Relaxed crystal structures

CdP4 (P21/c), relaxed in PBE:
{"group": "P2_1/c", "cell": {"a": 5.325, "b": 5.205, "c": 7.711, "beta": 99.27}, "sites": [["Cd", "2a", 0, 0, 0], ["P", "4e", 0.2618, 0.2127, 0.7517], ["P", "4e", 0.3991, 0.6016, 0.1004]]}

Cu2Cd3P10 (R3m), relaxed in PBE:
{"group": "R3m", "cell": {"a": 7.493, "c": 18.313}, "sites": [["P", "3a", 0, 0, 0.123], ["P", "9b", 0.162, -0.162, 0.9596], ["P", "9b", 0.1588, -0.1588, 0.0798], ["P", "9b", -0.1662, 0.1662, 0.9239], ["Cu", "3a", 0, 0, 0.2515], ["Cu", "3a", 0, 0, 0.6353], ["Cd", "9b", -0.1272, 0.1272, 0.7811]]}

CdP2 (Pna21), relaxed in PBE:
{"group": "Pna2_1", "cell": {"a": 9.99, "b": 5.477, "c": 5.247}, "sites": [["Cd", "4a", 0.1519, 0.1007, 0.261], ["P", "4a", 0.12, 0.4397, 0.6067], ["P", "4a", 0.9934, 0.2745, 0.9113]]}

BeCdSi2P4 (I-4), relaxed in PBE:
{"group": "I-4", "cell": {"a": 5.396, "c": 10.529}, "sites": [["Cd", "2a", 0, 0, 0], ["Be", "2c", 0, 0.5, 0.25], ["Si", "2b", 0, 0, 0.5], ["Si", "2d", 0, 0.5, 0.75], ["P", "8g", 0.2653, 0.2753, 0.136]]}

OsCdP8 (P-1), relaxed in PBE:
{"group": "P-1", "cell": {"a": 4.98, "b": 4.874, "c": 7.412, "alpha": 90.53, "beta": 97.44, "gamma": 92.96}, "sites": [["Cd", "1a", 0, 0, 0], ["Os", "1g", 0, 0.5, 0.5], ["P", "2i", 0.2169, 0.2138, 0.7293], ["P", "2i", 0.2502, 0.3111, 0.275], ["P", "2i", 0.4089, 0.626, 0.1046], ["P", "2i", 0.3679, 0.8556, 0.5852]]}

BeSiP2 (P-4m2), relaxed in PBE:
{"group": "P-4m2", "cell": {"a": 3.62, "c": 5.129}, "sites": [["Be", "1a", 0, 0, 0], ["Si", "1c", 0.5, 0.5, 0.5], ["P", "2g", 0, 0.5, 0.2312]]}

Be3Cd2Si5P10 (C2), relaxed in PBE:
{"group": "C2", "cell": {"a": 5.338, "b": 26.227, "c": 5.338, "beta": 90}, "sites": [["Be", "2a", 0, 0, 0], ["Si", "2b", 0, 0.4996, 0.5], ["Cd", "2a", 0, 0.5992, 0], ["Si", "2b", 0, 0.1021, 0.5], ["Be", "2b", 0, 0.7012, 0.5], ["Si", "2a", 0, 0.2032, 0], ["Be", "2b", 0, 0.2958, 0.5], ["Si", "2a", 0, 0.7982, 0], ["Cd", "2b", 0, 0.9012, 0.5], ["Si", "2a", 0, 0.397, 0], ["P", "4c", 0.2221, 0.0459, 0.2679], ["P", "4c", 0.761, 0.156, 0.2694], ["P", "4c", 0.2613, 0.2494, 0.263], ["P", "4c", 0.7704, 0.3436, 0.2446], ["P", "4c", 0.2326, 0.4537, 0.2201]]}

BeCdSi2P4 (I-42m), relaxed in PBE:
{"group": "I-42m", "cell": {"a": 5.308, "c": 10.791}, "sites": [["Cd", "2a", 0, 0, 0], ["Be", "2b", 0, 0, 0.5], ["Si", "4d", 0, 0.5, 0.25], ["P", "8i", 0.2778, 0.2778, 0.128]]}
